Relaxed surfaces of Sc3Fe4Ge4 (Immm)

Miller indices refer to the conventional cell with roughly a = 4.0 Å, b = 6.7 Å, c = 12.9 Å. A slab's termination, or an adsorbate's site, needn't be the most stable one. Unless it was free, the lattice is the bulk crystal's, which may come from another functional.

A (011) slab with N added as an adsorbate (16 Fe, 16 Ge, 1 N and 12 Sc atoms, net moment 0.2 μB), relaxed in RPBE with the first 22 atoms held:
45
Lattice="7.6159 0 0 -2.1493 7.8065 0 0 0 25.4088" pbc="T T F"
Sc 6.302 3.843 6.383
Sc 5.227 7.746 6.383
Fe 2.784 0.765 6.569
Ge 5.049 1.411 6.64
Fe 1.71 4.669 6.569
Ge 3.974 5.315 6.64
Ge 1.036 2.38 6.973
Ge -0.038 6.283 6.973
Fe 6.656 1.878 8.403
Fe 5.582 5.781 8.403
Fe 1.489 0.373 8.493
Sc 3.521 3.082 8.457
Fe 0.415 4.277 8.493
Sc 2.447 6.985 8.457
Ge 5.999 3.762 9.84
Ge 4.924 7.666 9.84
Ge 3.135 0.855 10.261
Ge 2.06 4.759 10.261
Fe 5.476 1.507 10.57
Fe 4.401 5.411 10.57
Sc 0.604 2.271 10.765
Sc -0.47 6.174 10.765
Sc 3.464 3.022 12.127
Sc 2.367 6.946 12.155
Fe 5.144 7.692 12.338
Fe 6.21 3.809 12.35
Ge 0.945 4.452 12.648
Ge 1.999 0.555 12.698
Ge 5.706 1.565 13.034
Ge 4.576 5.434 13.039
Fe 3.713 1.092 14.424
Fe 2.61 4.873 14.437
Sc -0.633 6.012 14.449
Fe 3.942 7.356 14.439
Sc 0.495 2.316 14.492
Fe 5.01 3.443 14.52
Ge 1.85 6.8 15.72
Ge 3.063 2.953 16.013
Ge 0.156 0.032 16.167
Fe 2.415 0.675 16.324
Fe 1.212 4.514 16.306
Ge 6.52 3.878 16.368
Sc 4.199 5.588 16.841
Sc 5.39 1.25 16.863
N 4.306 7.474 17.556

A (011) slab (16 Fe, 16 Ge and 12 Sc atoms), relaxed in RPBE with the first 22 atoms held:
44
Lattice="7.6159 0 0 -2.1493 7.8065 0 0 0 25.4088" pbc="T T F"
Sc 6.302 3.843 6.383
Sc 5.227 7.746 6.383
Fe 2.784 0.765 6.569
Ge 5.049 1.411 6.64
Fe 1.71 4.669 6.569
Ge 3.974 5.315 6.64
Ge 1.036 2.38 6.973
Ge -0.038 6.283 6.973
Fe 6.656 1.878 8.403
Fe 5.582 5.781 8.403
Fe 1.489 0.373 8.493
Sc 3.521 3.082 8.457
Fe 0.415 4.277 8.493
Sc 2.447 6.985 8.457
Ge 5.999 3.762 9.84
Ge 4.924 7.666 9.84
Ge 3.135 0.855 10.261
Ge 2.06 4.759 10.261
Fe 5.476 1.507 10.57
Fe 4.401 5.411 10.57
Sc 0.604 2.271 10.765
Sc -0.47 6.174 10.765
Sc 3.463 3.038 12.145
Sc 2.386 6.941 12.15
Fe 6.206 3.802 12.339
Fe 5.133 7.703 12.336
Ge 2.006 0.551 12.648
Ge 0.932 4.453 12.649
Ge 5.686 1.546 13.07
Ge 4.608 5.451 13.073
Fe 3.651 1.032 14.418
Fe 2.577 4.932 14.419
Sc 0.546 2.224 14.46
Fe 5.034 3.432 14.505
Sc -0.533 6.133 14.458
Fe 3.961 7.34 14.51
Ge 3.036 2.929 15.935
Ge 1.959 6.832 15.933
Fe 2.364 0.641 16.35
Ge -0.982 3.899 16.281
Fe 1.286 4.542 16.343
Ge -2.053 7.801 16.291
Sc 5.385 1.466 16.537
Sc 4.308 5.372 16.54
